Relaxed structures from a DFT study of SiFI2 adsorbed on Si-terminated NbSi2(10-12)

They can include metastable forms and reference structures, such as a clean host or a free molecule. Learned potentials proposed many of the starting structures, and made any amorphous part.

A slab (FI2Nb27Si61), relaxed in rev-vdW-DF2 with the first 45 atoms held:
91
Lattice="14.3393 0 0 -4.658 10.7008 0 0 0 25" pbc="T T F"
Si 10.837 1.617 6
Si 6.56 2.243 6.037
Si -0.275 5.184 6
Si 9.787 5.81 6.037
Si 2.952 8.751 6
Si -1.325 9.377 6.037
Si 13.782 0.504 6.487
Si 2.67 4.071 6.487
Si 5.897 7.638 6.487
Nb 8.364 0.541 6.881
Si 4.105 1.081 6.863
Nb 11.592 4.108 6.881
Si 7.332 4.648 6.863
Nb 0.479 7.674 6.881
Si 10.559 8.215 6.863
Nb 0.284 2.986 7.313
Nb 3.511 6.553 7.313
Nb 6.738 10.12 7.313
Nb 1.702 0.082 7.744
Nb 4.929 3.648 7.744
Nb 8.156 7.215 7.744
Si 9.119 3.031 7.763
Si -1.993 6.598 7.763
Si 1.234 10.165 7.763
Si 12.238 1.901 8.138
Si 1.126 5.468 8.138
Si 4.353 9.035 8.138
Si 6.803 2.023 8.588
Si 2.526 2.649 8.626
Si 10.03 5.59 8.588
Si 5.753 6.216 8.626
Si -1.082 9.157 8.588
Si 8.981 9.783 8.626
Si 9.748 0.911 9.076
Si -1.364 4.478 9.076
Si 1.863 8.045 9.076
Nb 4.331 0.947 9.47
Si 0.071 1.487 9.451
Nb 7.558 4.514 9.47
Si 3.298 5.054 9.451
Nb 10.785 8.081 9.47
Si 6.525 8.621 9.451
Nb 10.589 3.393 9.901
Nb -0.523 6.96 9.901
Nb 2.704 10.526 9.901
Nb 12.006 0.495 10.294
Si 5.092 3.427 10.316
Nb 0.892 4.065 10.305
Si 8.313 6.988 10.329
Nb 4.121 7.623 10.311
Si -2.803 10.573 10.32
Si 8.22 2.309 10.703
Si 11.441 5.874 10.705
Si 0.346 9.419 10.745
Si 2.725 2.427 11.213
Si 12.826 3.067 11.169
Si 5.956 5.993 11.232
Si 1.725 6.648 11.18
Si 4.952 10.201 11.171
Si 9.147 9.552 11.272
Si 5.727 1.325 11.713
Si 8.93 4.903 11.71
Si -2.165 8.453 11.738
Nb 0.289 1.409 12.009
Nb 3.542 4.95 12.03
Nb 6.754 8.514 12.029
Si 10.461 1.893 12.2
Si -0.589 5.407 12.174
Si 2.603 9.014 12.206
Nb 3.382 0.23 12.443
Nb 6.586 3.774 12.407
Nb 9.806 7.33 12.439
Nb 11.188 4.414 12.845
Si 12.232 0.226 12.928
Nb 7.998 0.899 12.854
Nb 0.097 7.995 12.937
Si 1.195 3.738 12.956
Si 4.409 7.36 12.953
Si -3.605 9.932 13.137
Si 4.181 2.687 13.166
Si 7.378 6.205 13.213
Si -2.157 6.691 13.482
Si 12.785 2.57 13.576
Si 8.922 3.293 13.598
Si 1.716 6.104 13.552
Si 4.934 9.732 13.567
Si 1.154 10.439 13.615
Si 3.779 0.039 14.902
I 9.842 8.645 15.179
I -0.347 8.409 15.933
F 3.615 0.922 16.246

A slab (FI2Nb27Si61), relaxed in rev-vdW-DF2 with the first 45 atoms held:
91
Lattice="14.3393 0 0 -4.658 10.7008 0 0 0 25" pbc="T T F"
Si 10.837 1.617 6
Si 6.56 2.243 6.037
Si -0.275 5.184 6
Si 9.787 5.81 6.037
Si 2.952 8.751 6
Si -1.325 9.377 6.037
Si 13.782 0.504 6.487
Si 2.67 4.071 6.487
Si 5.897 7.638 6.487
Nb 8.364 0.541 6.881
Si 4.105 1.081 6.863
Nb 11.592 4.108 6.881
Si 7.332 4.648 6.863
Nb 0.479 7.674 6.881
Si 10.559 8.215 6.863
Nb 0.284 2.986 7.313
Nb 3.511 6.553 7.313
Nb 6.738 10.12 7.313
Nb 1.702 0.082 7.744
Nb 4.929 3.648 7.744
Nb 8.156 7.215 7.744
Si 9.119 3.031 7.763
Si -1.993 6.598 7.763
Si 1.234 10.165 7.763
Si 12.238 1.901 8.138
Si 1.126 5.468 8.138
Si 4.353 9.035 8.138
Si 6.803 2.023 8.588
Si 2.526 2.649 8.626
Si 10.03 5.59 8.588
Si 5.753 6.216 8.626
Si -1.082 9.157 8.588
Si 8.981 9.783 8.626
Si 9.748 0.911 9.076
Si -1.364 4.478 9.076
Si 1.863 8.045 9.076
Nb 4.331 0.947 9.47
Si 0.071 1.487 9.451
Nb 7.558 4.514 9.47
Si 3.298 5.054 9.451
Nb 10.785 8.081 9.47
Si 6.525 8.621 9.451
Nb 10.589 3.393 9.901
Nb -0.523 6.96 9.901
Nb 2.704 10.526 9.901
Nb 12.008 0.49 10.309
Si 5.108 3.435 10.344
Nb 0.884 4.064 10.303
Si 8.312 6.988 10.323
Nb 4.123 7.624 10.315
Si -2.805 10.553 10.327
Si 8.212 2.323 10.726
Si 11.44 5.871 10.71
Si 0.334 9.44 10.716
Si 2.695 2.408 11.184
Si 12.836 3.066 11.176
Si 1.714 6.634 11.185
Si 4.96 10.195 11.157
Si 5.949 5.979 11.255
Si 9.185 9.563 11.26
Si 5.713 1.349 11.714
Si 8.926 4.887 11.712
Si -2.179 8.457 11.711
Nb 0.306 1.379 12.036
Nb 3.511 4.942 12.025
Nb 6.768 8.509 12.039
Si 10.48 1.881 12.187
Si -0.656 5.458 12.209
Si 2.577 8.998 12.205
Nb 3.358 0.211 12.425
Nb 9.812 7.334 12.412
Nb 6.565 3.778 12.511
Si 12.277 0.227 12.944
Nb 7.991 0.859 12.868
Si 1.158 3.766 12.939
Nb 11.188 4.444 12.864
Nb 0.074 7.998 12.861
Si 4.37 7.306 12.966
Si 4.083 2.657 13.171
Si 7.44 6.235 13.195
Si -3.674 9.766 13.216
Si 4.908 9.661 13.526
Si 1.018 10.368 13.548
Si 12.824 2.61 13.574
Si 8.979 3.259 13.585
Si 1.653 6.121 13.583
Si -2.199 6.859 13.603
Si 7.625 1.15 15.381
I 5.962 3.272 15.529
F 8.721 1.622 16.48
I 1.751 10.081 16.751

A slab (FI2Nb27Si61), relaxed in rev-vdW-DF2 with the first 45 atoms held:
91
Lattice="14.3393 0 0 -4.658 10.7008 0 0 0 25" pbc="T T F"
Si 10.837 1.617 6
Si 6.56 2.243 6.037
Si -0.275 5.184 6
Si 9.787 5.81 6.037
Si 2.952 8.751 6
Si -1.325 9.377 6.037
Si 13.782 0.504 6.487
Si 2.67 4.071 6.487
Si 5.897 7.638 6.487
Nb 8.364 0.541 6.881
Si 4.105 1.081 6.863
Nb 11.592 4.108 6.881
Si 7.332 4.648 6.863
Nb 0.479 7.674 6.881
Si 10.559 8.215 6.863
Nb 0.284 2.986 7.313
Nb 3.511 6.553 7.313
Nb 6.738 10.12 7.313
Nb 1.702 0.082 7.744
Nb 4.929 3.648 7.744
Nb 8.156 7.215 7.744
Si 9.119 3.031 7.763
Si -1.993 6.598 7.763
Si 1.234 10.165 7.763
Si 12.238 1.901 8.138
Si 1.126 5.468 8.138
Si 4.353 9.035 8.138
Si 6.803 2.023 8.588
Si 2.526 2.649 8.626
Si 10.03 5.59 8.588
Si 5.753 6.216 8.626
Si -1.082 9.157 8.588
Si 8.981 9.783 8.626
Si 9.748 0.911 9.076
Si -1.364 4.478 9.076
Si 1.863 8.045 9.076
Nb 4.331 0.947 9.47
Si 0.071 1.487 9.451
Nb 7.558 4.514 9.47
Si 3.298 5.054 9.451
Nb 10.785 8.081 9.47
Si 6.525 8.621 9.451
Nb 10.589 3.393 9.901
Nb -0.523 6.96 9.901
Nb 2.704 10.526 9.901
Nb 11.996 0.498 10.303
Si 5.086 3.423 10.323
Nb 0.897 4.057 10.314
Si 8.306 6.986 10.326
Nb 4.123 7.623 10.309
Si -2.776 10.57 10.346
Si 8.215 2.304 10.708
Si 11.444 5.87 10.712
Si 0.327 9.458 10.734
Si 12.826 3.066 11.181
Si 1.733 6.629 11.159
Si 9.147 9.543 11.184
Si 4.95 10.199 11.177
Si 2.724 2.413 11.259
Si 5.958 5.997 11.26
Si 5.701 1.324 11.7
Si 8.933 4.892 11.714
Si -2.173 8.481 11.722
Nb 0.284 1.374 12.025
Nb 3.543 4.942 12.039
Nb 6.759 8.515 12.036
Si 10.457 1.895 12.209
Si -0.647 5.43 12.194
Si 2.595 9.013 12.197
Nb 6.586 3.77 12.414
Nb 9.807 7.345 12.422
Nb 3.343 0.213 12.52
Si 12.265 0.208 12.938
Nb 7.964 0.884 12.858
Nb 11.19 4.436 12.865
Si 4.386 7.364 12.948
Nb 0.103 7.985 12.878
Si 1.145 3.735 12.962
Si 4.223 2.667 13.198
Si 7.434 6.202 13.216
Si -3.801 9.793 13.172
Si 1.687 6.093 13.527
Si -2.209 6.804 13.53
Si 12.776 2.567 13.58
Si 8.915 3.292 13.605
Si 4.942 9.748 13.577
Si 1.097 10.407 13.58
Si -0.193 8.36 15.4
I -1.967 10.414 15.511
F -0.871 7.337 16.463
I 1.66 9.301 16.842
